Relaxed point defects in Si2BP (I-42d)

Each is one defect in a periodic cell, named by the atoms that it adds and removes. Nearby atoms may have rearranged, and its site needn't be the most stable one. Unless it was free, the lattice is the bulk crystal's, which may come from another functional.

One Si vacancy (B16P16Si31, charge -2), loosely relaxed in r2SCAN:
63
Lattice="-9.9324 0 0 0 -9.9324 0 -4.9662 -4.9662 9.8626" pbc="T T T"
B -4.962 -9.928 0.018
B -9.906 -4.969 0.002
P -7.421 -2.486 0.011
P -2.504 -2.484 0.027
P -7.513 -7.503 0.058
Si -3.955 -8.689 1.236
Si -5.99 -6.251 1.176
Si -0.978 -6.207 1.23
Si -8.921 -3.724 1.236
Si -4 -3.715 1.238
Si -0.985 -1.255 1.266
Si -5.989 -1.207 1.291
P -7.534 -9.884 2.369
P -2.494 -4.968 2.431
P -2.467 -9.94 2.482
B -4.967 -7.455 2.46
P -7.417 -4.976 2.452
B -9.906 -2.492 2.486
B -4.969 -2.481 2.48
B -10.079 -7.28 2.64
Si -6.247 -8.5 3.636
Si -8.628 -11.381 3.663
Si -3.722 -11.43 3.703
Si -11.187 -8.448 3.733
Si -8.646 -6.465 3.696
Si -3.725 -6.454 3.684
Si -11.171 -3.499 3.683
Si -6.213 -3.474 3.704
B -7.453 -12.416 4.945
P -9.913 -9.936 4.925
P -4.973 -9.939 4.911
B -7.418 -7.465 4.939
P -9.915 -4.97 4.907
P -4.958 -4.967 4.924
B -12.402 -2.496 4.938
B -2.516 -7.451 4.955
Si -11.399 -6.201 6.149
Si -11.4 -11.164 6.162
Si -6.435 -11.172 6.16
Si -8.438 -8.691 6.16
Si -3.509 -8.704 6.159
Si -6.44 -6.203 6.167
Si -8.473 -3.707 6.16
Si -3.475 -3.734 6.173
P -9.921 -12.401 7.401
P -4.948 -12.409 7.396
B -12.42 -9.932 7.39
B -7.424 -9.919 7.408
P -9.925 -7.449 7.391
P -4.956 -7.43 7.421
B -12.37 -4.951 7.404
B -7.48 -4.964 7.378
Si -6.227 -13.884 8.593
Si -8.681 -10.921 8.628
Si -11.172 -8.935 8.618
Si -13.599 -5.966 8.63
Si -8.702 -5.959 8.642
Si -11.183 -13.837 8.675
Si -13.6 -10.968 8.661
Si -6.19 -8.916 8.658
B -5.125 -5.16 9.695
P -7.432 -12.409 9.858
B -9.932 -9.936 9.851

One Si vacancy (B16P16Si31, charge -1, atomic moments summing to 0.4 μB), loosely relaxed in r2SCAN:
63
Lattice="-9.9324 0 0 0 -9.9324 0 -4.9662 -4.9662 9.8626" pbc="T T T"
B -4.969 -9.931 0.019
P -7.424 -2.491 0.015
P -2.48 -2.482 0
P -7.526 -7.493 0.054
Si -3.97 -8.684 1.231
Si -5.992 -6.242 1.186
Si -0.984 -6.2 1.219
Si -8.92 -3.73 1.238
Si -3.981 -3.712 1.25
Si -0.987 -1.26 1.29
Si -5.993 -1.206 1.293
P -7.54 -9.903 2.381
P -2.487 -4.965 2.442
P -2.474 -9.924 2.471
B -4.97 -7.45 2.461
P -7.422 -4.972 2.458
B -9.905 -2.5 2.493
B -4.966 -2.477 2.48
B -10.077 -7.278 2.632
Si -6.253 -8.498 3.63
Si -8.629 -11.391 3.679
Si -3.715 -11.421 3.703
Si -11.19 -8.456 3.737
Si -3.724 -6.452 3.688
Si -8.652 -6.445 3.709
Si -11.17 -3.499 3.695
Si -6.207 -3.477 3.704
P -9.915 -9.94 4.925
P -4.972 -9.928 4.908
B -7.425 -7.467 4.931
P -9.911 -4.96 4.93
P -4.957 -4.966 4.925
B -12.4 -2.489 4.938
B -7.442 -12.419 4.951
B -2.507 -7.442 4.959
Si -11.399 -11.167 6.167
Si -6.432 -11.168 6.156
Si -8.442 -8.693 6.159
Si -3.496 -8.704 6.161
Si -11.397 -6.197 6.157
Si -6.44 -6.206 6.155
Si -8.461 -3.709 6.169
Si -3.473 -3.733 6.166
P -9.931 -12.41 7.406
P -4.941 -12.402 7.391
B -12.412 -9.93 7.391
B -7.431 -9.927 7.4
P -4.975 -7.452 7.4
P -9.924 -7.447 7.392
B -7.468 -4.976 7.384
B -12.377 -4.949 7.403
Si -6.226 -13.855 8.587
Si -8.687 -10.923 8.623
Si -11.168 -8.933 8.62
Si -6.19 -8.935 8.645
Si -13.595 -5.998 8.6
Si -8.705 -5.958 8.642
Si -11.192 -13.845 8.681
Si -13.6 -10.958 8.656
B -5.131 -5.178 9.67
P -7.442 -12.41 9.86
B -14.873 -9.934 9.859
B -9.925 -9.925 9.857

One Si vacancy (B16P16Si31, charge +1, atomic moments summing to 0.6 μB), loosely relaxed in r2SCAN:
63
Lattice="-9.9324 0 0 0 -9.9324 0 -4.9662 -4.9662 9.8626" pbc="T T T"
B -4.953 -9.935 0.011
P -7.429 -2.495 0.009
P -7.476 -7.483 0.062
Si -3.969 -8.684 1.232
Si -5.971 -6.233 1.229
Si -1.018 -6.176 1.189
Si -8.923 -3.722 1.231
Si -3.977 -3.717 1.238
Si -0.995 -1.273 1.288
Si -5.982 -1.216 1.257
P -7.491 -9.89 2.392
P -2.478 -9.926 2.458
B -4.949 -7.446 2.47
P -7.424 -4.955 2.458
P -2.489 -4.959 2.469
B -9.911 -2.5 2.486
B -4.963 -2.476 2.474
B -10.114 -7.213 2.685
Si -8.664 -11.388 3.67
Si -3.717 -11.418 3.701
Si -6.231 -8.466 3.653
Si -8.625 -6.413 3.736
Si -3.723 -6.447 3.704
Si -11.174 -3.484 3.697
Si -6.203 -3.471 3.704
Si -11.201 -8.5 3.75
B -7.44 -12.398 4.937
P -9.911 -9.943 4.938
P -4.975 -9.937 4.901
B -7.422 -7.465 4.94
P -9.939 -4.958 4.934
P -4.958 -4.96 4.929
B -12.407 -2.487 4.938
B -12.427 -7.434 4.963
Si -11.408 -11.177 6.171
Si -6.437 -11.164 6.158
Si -8.443 -8.693 6.169
Si -3.492 -8.722 6.159
Si -11.396 -6.205 6.174
Si -6.434 -6.201 6.155
Si -8.457 -3.713 6.154
Si -3.475 -3.732 6.166
P -9.943 -12.419 7.407
P -4.947 -12.407 7.385
B -12.409 -9.943 7.399
B -7.434 -9.93 7.399
P -9.924 -7.454 7.396
P -4.97 -7.463 7.377
B -12.384 -4.952 7.402
B -7.466 -4.976 7.375
Si -6.226 -13.853 8.58
Si -8.689 -10.936 8.616
Si -11.169 -8.936 8.625
Si -6.192 -8.933 8.629
Si -13.599 -6.02 8.581
Si -8.697 -5.964 8.63
Si -11.18 -13.885 8.674
Si -13.637 -10.97 8.668
B -5.135 -5.197 9.653
B -9.926 -9.935 9.849
P -7.44 -7.45 9.848
P -7.447 -12.42 9.856
B -14.881 -9.923 9.856

One B vacancy (B15P16Si32, charge +1), loosely relaxed in r2SCAN:
63
Lattice="-9.9324 0 0 0 -9.9324 0 -4.9662 -4.9662 9.8626" pbc="T T T"
P -7.532 -7.535 0.019
B -9.93 -4.966 0.01
P -2.395 -2.399 0.023
Si -3.939 -8.696 1.199
Si -5.98 -6.23 1.247
Si -0.998 -6.232 1.211
Si -8.926 -3.709 1.219
Si -3.945 -3.708 1.247
Si -5.988 -1.25 1.202
Si -9.003 -8.826 1.389
Si -0.896 -1.149 1.402
P -2.476 -4.98 2.447
P -7.424 -9.973 2.502
P -2.49 -9.902 2.496
B -9.973 -7.453 2.496
B -4.944 -7.459 2.451
P -7.453 -4.962 2.451
B -9.881 -2.503 2.513
B -4.981 -2.481 2.456
Si -3.733 -11.414 3.691
Si -6.192 -8.456 3.684
Si -11.199 -8.437 3.747
Si -8.689 -6.454 3.689
Si -3.719 -6.449 3.693
Si -11.174 -3.493 3.688
Si -6.217 -3.485 3.695
Si -8.66 -11.436 3.753
P -9.932 -9.934 4.94
P -4.965 -9.929 4.931
B -7.458 -7.478 4.897
P -9.941 -4.972 4.931
P -4.968 -4.967 4.905
B -2.467 -2.466 4.898
B -7.431 -12.429 4.966
B -2.504 -7.44 4.966
Si -6.473 -6.227 6.1
Si -3.471 -3.698 6.103
Si -11.411 -11.169 6.165
Si -6.449 -11.158 6.168
Si -8.452 -8.698 6.166
Si -3.483 -8.704 6.177
Si -11.423 -6.203 6.177
Si -8.455 -3.735 6.164
P -4.93 -12.387 7.336
B -7.467 -5.013 7.349
P -9.936 -12.421 7.395
B -12.416 -9.943 7.417
B -7.442 -9.922 7.413
P -9.929 -7.447 7.401
P -5.011 -7.445 7.358
B -12.432 -4.911 7.377
Si -6.057 -14.015 8.423
Si -13.854 -5.806 8.474
Si -11.18 -13.895 8.635
Si -8.664 -10.97 8.621
Si -13.666 -10.948 8.647
Si -11.196 -8.9 8.624
Si -6.203 -8.914 8.65
Si -8.684 -5.966 8.633
P -7.345 -12.521 9.817
B -9.93 -9.937 9.849
P -12.519 -7.347 9.817
B -9.933 -4.972 9.856

One B vacancy (B15P16Si32, charge +3), loosely relaxed in r2SCAN:
63
Lattice="-9.9324 0 0 0 -9.9324 0 -4.9662 -4.9662 9.8626" pbc="T T T"
P -2.469 -7.463 0.007
B -0.001 -4.968 0
P -7.462 -2.474 0.006
B -4.967 -0.003 0.002
Si -3.979 -8.688 1.216
Si -1.007 -6.189 1.22
Si -8.931 -3.74 1.221
Si -5.962 -1.243 1.219
Si -8.837 -8.588 1.342
Si -5.95 -6.207 1.257
Si -3.976 -3.731 1.258
Si -1.111 -1.339 1.351
P -7.447 -9.957 2.456
P -2.495 -9.896 2.464
B -4.956 -7.453 2.466
B -9.987 -7.433 2.476
P -7.451 -4.967 2.457
P -2.485 -4.968 2.461
B -9.89 -2.492 2.471
B -4.976 -2.479 2.467
Si -8.681 -11.415 3.725
Si -3.726 -11.426 3.696
Si -11.185 -8.45 3.727
Si -6.194 -8.441 3.698
Si -8.667 -6.46 3.693
Si -3.72 -6.452 3.701
Si -11.194 -3.491 3.702
Si -6.215 -3.484 3.696
B -2.478 -12.403 4.922
P -9.932 -9.934 4.931
P -4.96 -9.926 4.925
B -7.45 -7.466 4.919
B -2.496 -7.449 4.95
P -9.945 -4.979 4.925
P -4.967 -4.966 4.912
B -7.44 -2.49 4.941
Si -6.447 -6.213 6.126
Si -3.483 -3.723 6.126
Si -11.415 -11.167 6.16
Si -6.46 -11.164 6.153
Si -8.45 -8.698 6.158
Si -3.467 -8.713 6.158
Si -11.415 -6.226 6.162
Si -8.445 -3.72 6.159
P -9.929 -12.419 7.382
P -4.928 -12.412 7.384
B -12.414 -9.94 7.405
B -7.442 -9.931 7.397
P -9.931 -7.454 7.391
P -4.995 -7.456 7.382
B -7.453 -5.023 7.394
B -12.409 -4.917 7.391
Si -6.271 -13.816 8.516
Si -13.59 -6.053 8.502
Si -11.147 -13.894 8.631
Si -13.66 -10.919 8.635
Si -8.691 -10.937 8.6
Si -11.169 -8.933 8.609
Si -6.202 -8.945 8.634
Si -8.718 -5.975 8.634
P -12.415 -12.414 9.839
P -7.451 -7.448 9.84
B -9.927 -9.938 9.851

One B vacancy (B15P16Si32, charge -1), loosely relaxed in r2SCAN:
63
Lattice="-9.9324 0 0 0 -9.9324 0 -4.9662 -4.9662 9.8626" pbc="T T T"
B -4.96 -9.928 0.011
B -9.914 -4.968 0.002
B -4.959 -4.938 0.002
P -7.419 -2.488 0.007
P -2.41 -2.417 0.038
Si -9.529 -9.239 0.766
Si -3.981 -8.676 1.228
Si -5.99 -6.231 1.19
Si -1.007 -6.232 1.204
Si -8.93 -3.721 1.237
Si -3.935 -3.699 1.247
Si -5.969 -1.238 1.263
Si -0.976 -1.181 1.432
B -9.995 -7.631 2.303
P -7.531 -9.951 2.368
P -7.457 -4.995 2.443
P -2.563 -9.944 2.531
B -4.981 -7.444 2.462
P -2.47 -4.974 2.462
B -9.913 -2.526 2.53
B -4.966 -2.498 2.483
Si -6.261 -8.482 3.633
Si -8.697 -6.571 3.577
Si -8.644 -11.419 3.706
Si -3.76 -11.429 3.748
Si -11.209 -8.467 3.683
Si -3.727 -6.449 3.694
Si -11.169 -3.517 3.725
Si -6.214 -3.503 3.698
B -12.407 -12.42 4.948
P -9.923 -9.932 4.915
P -4.99 -9.908 4.938
B -7.447 -7.455 4.913
B -12.409 -7.433 4.945
P -9.891 -5.027 4.89
P -4.954 -4.965 4.933
B -7.417 -12.417 4.952
Si -11.401 -11.157 6.157
Si -6.439 -11.142 6.174
Si -8.449 -8.681 6.154
Si -3.478 -8.656 6.186
Si -11.386 -6.197 6.16
Si -6.429 -6.196 6.171
Si -8.407 -3.738 6.163
Si -3.475 -3.719 6.18
P -9.899 -12.4 7.362
P -4.943 -12.358 7.382
B -12.392 -9.907 7.393
B -7.432 -9.891 7.41
P -9.901 -7.426 7.408
B -12.355 -4.935 7.393
B -7.382 -4.946 7.449
P -4.931 -7.364 7.462
Si -11.137 -13.838 8.629
Si -13.604 -10.928 8.636
Si -8.705 -10.887 8.611
Si -11.153 -8.912 8.626
Si -6.172 -8.889 8.648
Si -6.152 -13.762 8.711
Si -13.541 -5.859 8.726
Si -8.657 -5.94 8.658
P -12.451 -12.464 9.839
P -7.502 -12.352 9.844

One B vacancy (B15P16Si32, charge -3), loosely relaxed in r2SCAN:
63
Lattice="-9.9324 0 0 0 -9.9324 0 -4.9662 -4.9662 9.8626" pbc="T T T"
P -7.568 -7.557 0.034
B -0.01 -4.956 0.007
P -2.482 -2.485 0.033
B -4.955 -0.003 0.005
Si -0.574 -0.865 0.964
Si -3.925 -8.685 1.217
Si -6.009 -6.267 1.233
Si -1.014 -6.214 1.214
Si -8.924 -3.675 1.192
Si -4.007 -3.749 1.197
Si -5.971 -1.257 1.198
Si -9.061 -8.822 1.426
P -2.389 -9.919 2.396
P -7.447 -4.954 2.44
P -2.483 -4.947 2.44
B -9.888 -2.36 2.388
P -7.398 -9.935 2.508
B -4.947 -7.453 2.462
B -9.96 -7.406 2.522
B -4.966 -2.486 2.457
Si -3.683 -11.389 3.637
Si -11.153 -3.397 3.61
Si -8.659 -11.418 3.708
Si -11.22 -8.433 3.72
Si -6.175 -8.447 3.704
Si -8.69 -6.411 3.701
Si -3.716 -6.431 3.695
Si -6.212 -3.481 3.698
P -9.936 -9.928 4.928
P -4.948 -9.947 4.907
B -7.452 -7.459 4.915
P -4.971 -4.966 4.936
P -9.946 -4.93 4.912
B -2.476 -2.477 4.903
B -2.507 -7.444 4.974
B -7.446 -2.503 4.962
Si -11.414 -11.178 6.157
Si -6.429 -11.186 6.169
Si -8.458 -8.693 6.164
Si -3.507 -8.705 6.185
Si -11.438 -6.189 6.195
Si -6.463 -6.23 6.161
Si -8.453 -3.753 6.196
Si -3.486 -3.705 6.168
P -9.946 -12.426 7.412
P -4.993 -12.435 7.419
B -12.42 -9.963 7.412
B -7.448 -9.941 7.39
P -9.948 -7.461 7.402
P -4.998 -7.471 7.394
B -12.438 -4.954 7.421
B -7.457 -5.015 7.401
Si -11.194 -13.928 8.638
Si -13.692 -10.957 8.634
Si -8.687 -10.951 8.634
Si -11.18 -8.965 8.632
Si -6.25 -8.927 8.641
Si -8.687 -6.008 8.644
Si -6.071 -14.149 8.682
Si -13.885 -5.881 8.669
P -7.402 -12.459 9.798
P -12.428 -7.436 9.784
B -9.975 -10.005 9.856

One B vacancy (B15P16Si32, charge +2, atomic moments summing to 0.5 μB), loosely relaxed in r2SCAN:
63
Lattice="-9.9324 0 0 0 -9.9324 0 -4.9662 -4.9662 9.8626" pbc="T T T"
B -0.002 -4.969 0.003
Si -3.955 -8.687 1.202
Si -1.007 -6.215 1.209
Si -8.926 -3.734 1.221
Si -5.969 -1.247 1.211
Si -5.959 -6.214 1.253
Si -3.964 -3.724 1.253
Si -8.888 -8.697 1.351
Si -1.008 -1.28 1.362
P -7.428 -9.968 2.483
P -2.484 -9.899 2.467
B -4.948 -7.454 2.458
B -9.983 -7.449 2.479
P -7.45 -4.966 2.459
P -2.481 -4.975 2.453
B -9.882 -2.51 2.497
B -4.976 -2.479 2.464
Si -8.671 -11.427 3.736
Si -3.722 -11.417 3.691
Si -11.193 -8.445 3.733
Si -6.191 -8.447 3.69
Si -8.679 -6.462 3.688
Si -3.721 -6.449 3.699
Si -11.185 -3.497 3.695
Si -6.213 -3.485 3.699
B -12.404 -12.4 4.91
P -9.933 -9.934 4.93
P -4.961 -9.922 4.93
B -7.455 -7.473 4.907
P -9.952 -4.98 4.931
P -4.967 -4.966 4.915
B -2.502 -7.443 4.96
B -7.437 -2.493 4.951
Si -6.462 -6.219 6.116
Si -3.479 -3.707 6.12
Si -11.414 -11.165 6.16
Si -6.454 -11.159 6.157
Si -8.454 -8.699 6.159
Si -3.477 -8.702 6.173
Si -11.428 -6.216 6.179
Si -8.454 -3.729 6.155
P -4.934 -12.389 7.349
P -9.935 -12.418 7.382
B -12.416 -9.938 7.411
B -7.446 -9.926 7.401
P -9.93 -7.449 7.397
P -5.006 -7.438 7.388
B -7.47 -5.013 7.361
B -12.431 -4.91 7.4
Si -6.162 -13.909 8.471
Si -13.72 -5.931 8.544
Si -11.159 -13.891 8.634
Si -8.681 -10.952 8.61
Si -13.666 -10.931 8.637
Si -11.181 -8.918 8.615
Si -6.206 -8.934 8.639
Si -8.701 -5.967 8.63
P -7.396 -12.469 9.829
P -12.465 -7.403 9.848
P -12.447 -12.447 9.859
B -9.931 -9.935 9.851
P -7.415 -7.415 9.861
B -9.931 -4.968 9.861

One B vacancy (B15P16Si32, charge -2, atomic moments summing to 0.4 μB), loosely relaxed in r2SCAN:
63
Lattice="-9.9324 0 0 0 -9.9324 0 -4.9662 -4.9662 9.8626" pbc="T T T"
P -7.561 -7.548 0.036
B -0.01 -4.961 0.006
P -2.439 -2.444 0.014
B -4.958 -0.004 0.005
Si -0.516 -0.892 0.948
Si -3.93 -8.692 1.227
Si -6.004 -6.257 1.239
Si -1.01 -6.215 1.219
Si -8.916 -3.697 1.205
Si -3.975 -3.722 1.201
Si -5.966 -1.254 1.209
Si -9.051 -8.815 1.419
P -2.384 -9.927 2.384
P -2.48 -4.946 2.44
B -9.877 -2.372 2.381
P -7.397 -9.932 2.51
B -4.947 -7.452 2.464
B -9.957 -7.412 2.519
P -7.449 -4.962 2.454
B -4.958 -2.482 2.457
Si -3.68 -11.392 3.641
Si -11.155 -3.402 3.609
Si -8.654 -11.418 3.704
Si -11.218 -8.441 3.712
Si -6.177 -8.444 3.708
Si -8.695 -6.421 3.712
Si -3.716 -6.433 3.693
Si -6.209 -3.48 3.695
P -9.936 -9.932 4.923
P -4.946 -9.948 4.91
B -7.452 -7.456 4.925
P -4.974 -4.968 4.929
P -9.96 -4.927 4.912
B -2.477 -2.483 4.908
B -2.507 -7.448 4.964
B -7.447 -2.498 4.953
Si -11.417 -11.18 6.156
Si -6.44 -11.182 6.165
Si -8.459 -8.696 6.161
Si -3.5 -8.709 6.176
Si -11.454 -6.194 6.195
Si -6.465 -6.218 6.164
Si -8.466 -3.742 6.176
Si -3.497 -3.718 6.17
P -9.954 -12.431 7.407
P -4.996 -12.432 7.406
B -12.421 -9.965 7.411
B -7.46 -9.946 7.391
P -9.947 -7.458 7.393
P -4.998 -7.485 7.384
B -7.477 -4.991 7.386
B -12.479 -4.968 7.452
Si -13.688 -10.961 8.638
Si -8.7 -10.952 8.63
Si -11.168 -8.964 8.626
Si -6.247 -8.929 8.636
Si -8.69 -5.998 8.635
Si -6.156 -14.027 8.657
Si -11.204 -13.924 8.65
Si -13.854 -5.988 8.723
P -7.428 -12.44 9.811
P -12.403 -7.468 9.809
B -9.957 -9.982 9.86

One P vacancy (B16P15Si32, charge -1), loosely relaxed in r2SCAN:
63
Lattice="-9.9324 0 0 0 -9.9324 0 -4.9662 -4.9662 9.8626" pbc="T T T"
B -9.931 -9.931 0.01
P -7.456 -7.454 0.006
B -9.913 -5.001 0.038
P -2.484 -2.487 0.003
Si -3.967 -8.692 1.202
Si -5.973 -6.207 1.225
Si -8.919 -3.711 1.245
Si -3.971 -3.73 1.227
Si -5.971 -1.224 1.209
Si -1.005 -1.234 1.247
Si -8.937 -8.712 1.274
Si -1.001 -6.279 1.284
P -2.518 -9.933 2.446
B -4.957 -7.449 2.448
B -4.995 -2.492 2.442
P -7.444 -9.959 2.483
P -7.465 -4.98 2.473
P -2.478 -4.976 2.462
B -9.917 -2.448 2.494
B -9.972 -7.569 2.585
Si -3.744 -11.422 3.645
Si -8.613 -11.443 3.732
Si -6.2 -8.448 3.674
Si -8.712 -6.48 3.71
Si -3.718 -6.458 3.692
Si -11.173 -3.463 3.683
Si -6.232 -3.475 3.695
Si -11.249 -8.661 3.928
B -2.464 -12.36 4.885
P -4.962 -9.931 4.916
B -7.43 -7.458 4.914
P -9.936 -4.963 4.925
P -4.947 -4.958 4.907
B -2.533 -7.431 4.961
B -7.415 -2.509 4.961
Si -11.372 -10.89 5.887
Si -3.45 -3.692 6.146
Si -6.429 -11.181 6.165
Si -8.365 -8.716 6.162
Si -3.518 -8.662 6.182
Si -11.428 -6.205 6.153
Si -6.444 -6.198 6.161
Si -8.461 -3.711 6.176
P -9.973 -12.31 7.277
P -9.915 -7.491 7.332
P -4.942 -12.416 7.386
B -12.399 -9.903 7.368
B -7.42 -9.946 7.412
P -4.994 -7.444 7.418
B -12.411 -4.951 7.388
B -7.448 -4.964 7.399
Si -6.195 -13.897 8.622
Si -11.166 -13.848 8.574
Si -13.63 -10.933 8.615
Si -8.706 -10.94 8.605
Si -11.166 -8.922 8.604
Si -13.661 -5.952 8.626
Si -8.698 -5.985 8.603
Si -6.195 -8.949 8.659
P -7.451 -12.419 9.843
B -9.947 -4.953 9.817
B -9.935 -9.934 9.851
P -12.413 -7.439 9.851

One interstitial Si atom (B16P16Si33, charge +2), loosely relaxed in r2SCAN:
65
Lattice="-9.9324 0 0 0 -9.9324 0 -4.9662 -4.9662 9.8626" pbc="T T T"
B -4.972 -9.922 0.016
P -7.459 -7.443 0.007
B -4.985 -4.985 0
B -9.936 -4.948 0.021
Si -8.928 -8.684 1.234
Si -3.979 -8.691 1.234
Si -5.949 -6.235 1.221
Si -8.657 -3.712 1.227
Si -4.065 -3.734 1.242
Si -1.06 -3.708 1.214
Si -5.947 -1.219 1.248
Si -1.01 -1.112 1.202
Si -1.038 -6.318 1.269
B -9.942 -2.503 2.433
P -7.454 -9.935 2.459
P -2.492 -9.921 2.481
B -9.924 -7.475 2.496
B -4.977 -7.475 2.47
P -7.387 -5.012 2.506
P -2.538 -4.984 2.487
B -4.986 -2.48 2.49
Si -8.682 -11.386 3.696
Si -3.73 -11.421 3.706
Si -11.189 -8.452 3.715
Si -6.212 -8.46 3.696
Si -8.695 -6.463 3.709
Si -3.795 -6.508 3.748
Si -6.204 -3.479 3.727
Si -11.209 -3.511 3.808
P -9.954 -9.941 4.929
P -4.967 -9.936 4.922
B -7.442 -7.454 4.933
B -2.494 -7.457 4.943
P -9.922 -4.984 4.949
B -7.471 -2.491 4.926
B -2.501 -12.402 4.969
P -4.972 -4.963 4.951
Si -6.459 -11.174 6.136
Si -8.449 -8.696 6.143
Si -11.417 -11.167 6.186
Si -3.478 -8.701 6.155
Si -11.43 -6.21 6.165
Si -6.469 -6.194 6.162
Si -8.455 -3.723 6.17
Si -3.487 -3.734 6.184
P -9.937 -12.417 7.401
P -4.987 -12.412 7.381
B -7.461 -9.954 7.376
B -12.413 -9.919 7.407
P -9.925 -7.452 7.378
P -4.949 -7.433 7.366
B -12.406 -4.965 7.405
B -7.451 -4.962 7.4
Si -6.211 -8.905 8.499
Si -11.177 -13.891 8.633
Si -6.206 -13.887 8.614
Si -13.652 -10.943 8.602
Si -8.701 -10.936 8.628
Si -11.149 -8.941 8.608
Si -13.662 -5.947 8.618
Si -8.737 -5.918 8.588
B -14.876 -14.858 9.845
P -12.343 -7.402 9.812
P -7.464 -12.433 9.85
P -7.497 -7.447 9.85

One interstitial Si atom (B16P16Si33, charge +4), loosely relaxed in r2SCAN:
65
Lattice="-9.9324 0 0 0 -9.9324 0 -4.9662 -4.9662 9.8626" pbc="T T T"
B -9.934 -9.876 0.041
Si -8.647 -8.684 1.209
Si -4.042 -8.683 1.225
Si -1.089 -8.685 1.21
Si -5.948 -6.184 1.223
Si -1.002 -6.078 1.175
Si -8.904 -3.712 1.212
Si -3.948 -3.708 1.215
Si -5.936 -1.26 1.211
Si -1.002 -1.36 1.263
B -9.949 -7.496 2.379
P -7.464 -4.985 2.44
P -7.381 -9.982 2.493
P -2.517 -9.957 2.497
B -4.956 -7.426 2.46
P -2.49 -4.959 2.46
B -9.893 -2.511 2.481
B -4.973 -2.511 2.454
Si -8.672 -11.436 3.702
Si -6.182 -8.452 3.69
Si -8.695 -6.448 3.693
Si -3.722 -6.438 3.693
Si -11.168 -3.493 3.687
Si -6.221 -3.502 3.685
Si -3.797 -11.504 3.755
Si -11.199 -8.49 3.809
P -9.899 -9.955 4.93
P -4.954 -9.922 4.93
B -7.452 -7.469 4.899
B -2.49 -7.417 4.941
P -9.941 -4.976 4.916
P -4.964 -4.964 4.908
B -12.397 -2.487 4.917
B -7.429 -2.488 4.923
Si -11.421 -11.165 6.149
Si -6.448 -11.159 6.141
Si -6.448 -6.199 6.121
Si -8.433 -3.726 6.128
Si -3.475 -3.732 6.133
Si -8.444 -8.686 6.155
Si -3.467 -8.69 6.162
Si -11.416 -6.193 6.174
P -4.926 -12.384 7.348
P -9.924 -12.421 7.354
B -12.399 -9.922 7.384
B -7.436 -9.925 7.391
P -9.924 -7.439 7.376
P -4.976 -7.436 7.364
B -7.456 -4.984 7.366
B -12.425 -4.943 7.405
Si -6.197 -13.856 8.476
Si -8.784 -10.839 8.539
Si -11.139 -13.894 8.6
Si -13.648 -10.905 8.601
Si -11.171 -8.907 8.598
Si -6.192 -8.917 8.604
Si -13.661 -5.977 8.597
Si -8.691 -5.963 8.605
P -12.34 -12.362 9.792
P -7.45 -12.381 9.798
B -14.861 -9.887 9.829
P -12.407 -7.427 9.85
P -7.443 -7.441 9.824
B -9.916 -4.97 9.848
B -9.931 -9.898 9.86

One interstitial Si atom (B16P16Si33, charge -2), loosely relaxed in r2SCAN:
65
Lattice="-9.9324 0 0 0 -9.9324 0 -4.9662 -4.9662 9.8626" pbc="T T T"
Si -10.024 -8.437 0.761
Si -1.009 -6.272 1.132
Si -4.003 -8.685 1.215
Si -5.865 -6.124 1.207
Si -8.967 -3.718 1.228
Si -3.989 -3.713 1.229
Si -5.953 -1.265 1.192
Si -1.069 -1.274 1.19
Si -8.104 -8.085 1.861
P -2.5 -9.93 2.439
P -7.434 -4.964 2.429
P -2.494 -4.955 2.437
B -9.966 -2.474 2.448
P -7.344 -10.031 2.546
B -4.955 -7.431 2.46
B -4.982 -2.484 2.46
B -10.045 -7.435 2.562
Si -8.734 -11.432 3.682
Si -3.743 -11.408 3.669
Si -6.203 -8.431 3.708
Si -8.631 -6.472 3.682
Si -3.719 -6.434 3.683
Si -11.219 -3.474 3.675
Si -6.235 -3.474 3.675
Si -11.249 -8.451 3.758
P -9.951 -9.935 4.929
P -4.946 -9.935 4.94
P -9.969 -4.968 4.885
P -4.988 -4.972 4.908
B -7.472 -2.487 4.917
B -2.507 -2.478 4.917
B -7.447 -7.481 4.967
B -2.527 -7.44 4.975
Si -6.473 -6.227 6.145
Si -8.509 -3.727 6.105
Si -3.507 -3.724 6.138
Si -11.445 -11.18 6.156
Si -6.456 -11.181 6.151
Si -8.46 -8.703 6.173
Si -3.508 -8.71 6.186
Si -11.432 -6.196 6.158
B -7.557 -5.007 7.295
P -4.992 -12.458 7.384
P -9.954 -12.422 7.356
B -12.429 -9.956 7.41
B -7.458 -9.958 7.391
P -9.966 -7.467 7.371
P -4.994 -7.48 7.377
B -12.435 -4.961 7.385
Si -6.335 -13.966 8.469
Si -11.153 -13.926 8.579
Si -13.693 -10.953 8.634
Si -8.74 -10.936 8.599
Si -11.181 -8.934 8.608
Si -6.22 -8.944 8.617
Si -13.685 -5.982 8.578
Si -8.735 -5.991 8.595
B -5.164 -5.143 9.67
P -7.489 -12.457 9.821
P -12.251 -12.323 9.808
B -9.902 -9.872 9.838
P -7.493 -7.476 9.85
P -12.438 -7.442 9.846
B -9.941 -4.981 9.844
B -4.971 -9.929 9.86
